Relaxed structures from a DFT study of atomic C adsorbed on Al-terminated Al3Ti(110)

They can include metastable forms and reference structures, such as a clean host or a free molecule. Learned potentials proposed many of the starting structures, and made any amorphous part.

A slab (Al66CTi18), relaxed in rev-vdW-DF2 with the first 48 atoms held:
85
Lattice="10.842 0 0 -2.7105 12.9145 0 0 0 22.5" pbc="T T F"
Al 1.355 2.152 6
Al 4.066 2.152 6
Al 6.776 2.152 6
Al 9.487 2.152 6
Al -1.355 6.457 6
Al 1.355 6.457 6
Al 4.066 6.457 6
Al 6.776 6.457 6
Al -1.355 10.762 6
Al 1.355 10.762 6
Al 4.066 10.762 6
Al 6.776 10.762 6
Al 0 0 7.355
Ti 2.711 0 7.355
Al 5.421 0 7.355
Ti 8.132 0 7.355
Ti 0 4.305 7.355
Al 2.71 4.305 7.355
Ti 5.421 4.305 7.355
Al 8.132 4.305 7.355
Al 0 8.61 7.355
Ti 2.711 8.61 7.355
Al 5.421 8.61 7.355
Ti 8.131 8.61 7.355
Al 1.355 2.152 8.71
Al 4.066 2.152 8.71
Al 6.776 2.152 8.71
Al 9.487 2.152 8.71
Al -1.355 6.457 8.71
Al 1.355 6.457 8.71
Al 4.066 6.457 8.71
Al 6.776 6.457 8.71
Al -1.355 10.762 8.71
Al 1.355 10.762 8.71
Al 4.066 10.762 8.71
Al 6.776 10.762 8.71
Ti 0 0 10.066
Al 2.711 0 10.066
Ti 5.421 0 10.066
Al 8.132 0 10.066
Al 0 4.305 10.066
Ti 2.71 4.305 10.066
Al 5.421 4.305 10.066
Ti 8.132 4.305 10.066
Ti 0 8.61 10.066
Al 2.711 8.61 10.066
Ti 5.421 8.61 10.066
Al 8.131 8.61 10.066
Al 1.345 2.149 11.409
Al 6.766 2.144 11.412
Al 4.061 2.164 11.413
Al 9.472 2.153 11.41
Al -1.347 6.438 11.387
Al 6.789 6.426 11.418
Al 1.353 6.453 11.41
Al 4.067 6.461 11.405
Al -1.345 10.778 11.391
Al 1.356 10.767 11.412
Al 4.066 10.761 11.403
Al 6.788 10.793 11.416
Ti 2.712 0.019 12.776
Ti -0.003 4.282 12.774
Ti 5.419 4.353 12.812
Ti 2.65 8.61 12.761
Al 5.268 8.61 12.818
Ti 8.103 8.608 12.784
Ti 5.416 12.872 12.814
Al 5.418 0.018 12.973
Al 2.708 4.294 12.963
Al 8.131 4.313 12.993
Al -0.012 8.614 12.979
Al 8.13 12.896 12.991
Al -1.323 6.392 14.028
Al -1.321 10.826 14.035
Al 9.487 2.123 14.063
Al 1.357 2.152 14.064
Al 4.074 2.164 14.07
Al 6.781 2.171 14.069
Al 1.337 6.459 14.058
Al 4.005 6.459 14.065
Al 1.339 10.764 14.061
Al 4.003 10.76 14.061
Al 6.741 6.59 14.215
C 6.739 8.609 14.197
Al 6.74 10.627 14.218

A slab (Al66CTi18), relaxed in rev-vdW-DF2 with the first 48 atoms held:
85
Lattice="10.842 0 0 -2.7105 12.9145 0 0 0 22.5" pbc="T T F"
Al 1.355 2.152 6
Al 4.066 2.152 6
Al 6.776 2.152 6
Al 9.487 2.152 6
Al -1.355 6.457 6
Al 1.355 6.457 6
Al 4.066 6.457 6
Al 6.776 6.457 6
Al -1.355 10.762 6
Al 1.355 10.762 6
Al 4.066 10.762 6
Al 6.776 10.762 6
Al 0 0 7.355
Ti 2.711 0 7.355
Al 5.421 0 7.355
Ti 8.132 0 7.355
Ti 0 4.305 7.355
Al 2.71 4.305 7.355
Ti 5.421 4.305 7.355
Al 8.132 4.305 7.355
Al 0 8.61 7.355
Ti 2.711 8.61 7.355
Al 5.421 8.61 7.355
Ti 8.131 8.61 7.355
Al 1.355 2.152 8.71
Al 4.066 2.152 8.71
Al 6.776 2.152 8.71
Al 9.487 2.152 8.71
Al -1.355 6.457 8.71
Al 1.355 6.457 8.71
Al 4.066 6.457 8.71
Al 6.776 6.457 8.71
Al -1.355 10.762 8.71
Al 1.355 10.762 8.71
Al 4.066 10.762 8.71
Al 6.776 10.762 8.71
Ti 0 0 10.066
Al 2.711 0 10.066
Ti 5.421 0 10.066
Al 8.132 0 10.066
Al 0 4.305 10.066
Ti 2.71 4.305 10.066
Al 5.421 4.305 10.066
Ti 8.132 4.305 10.066
Ti 0 8.61 10.066
Al 2.711 8.61 10.066
Ti 5.421 8.61 10.066
Al 8.131 8.61 10.066
Al 1.364 2.128 11.394
Al 9.479 2.131 11.394
Al 4.065 2.154 11.418
Al 6.777 2.156 11.416
Al 1.373 6.472 11.414
Al 4.07 6.459 11.397
Al 6.772 6.46 11.398
Al 9.469 6.472 11.414
Al -1.359 10.765 11.409
Al 1.358 10.763 11.407
Al 4.069 10.762 11.406
Al 6.775 10.766 11.405
Ti 5.422 4.294 12.782
Ti 2.722 8.612 12.774
Ti 8.121 8.613 12.776
Ti 0.003 12.894 12.8
Ti 5.418 12.905 12.785
Al 2.752 4.243 12.889
Al 8.091 4.242 12.888
Ti 0 4.34 12.935
Al 0.002 8.663 12.881
Al 5.422 8.607 12.962
Al 2.713 12.888 12.976
Al 8.129 12.894 12.965
Al 4.107 6.433 14.041
Al 6.739 6.432 14.042
Al 1.379 2.111 14.059
Al 4.072 2.117 14.08
Al 6.769 2.116 14.078
Al 9.465 2.109 14.057
Al 1.369 10.749 14.07
Al -1.364 10.752 14.073
Al 4.072 10.751 14.062
Al 6.768 10.752 14.06
Al 1.487 6.688 14.193
Al 9.36 6.684 14.191
C 0.004 5.499 14.47
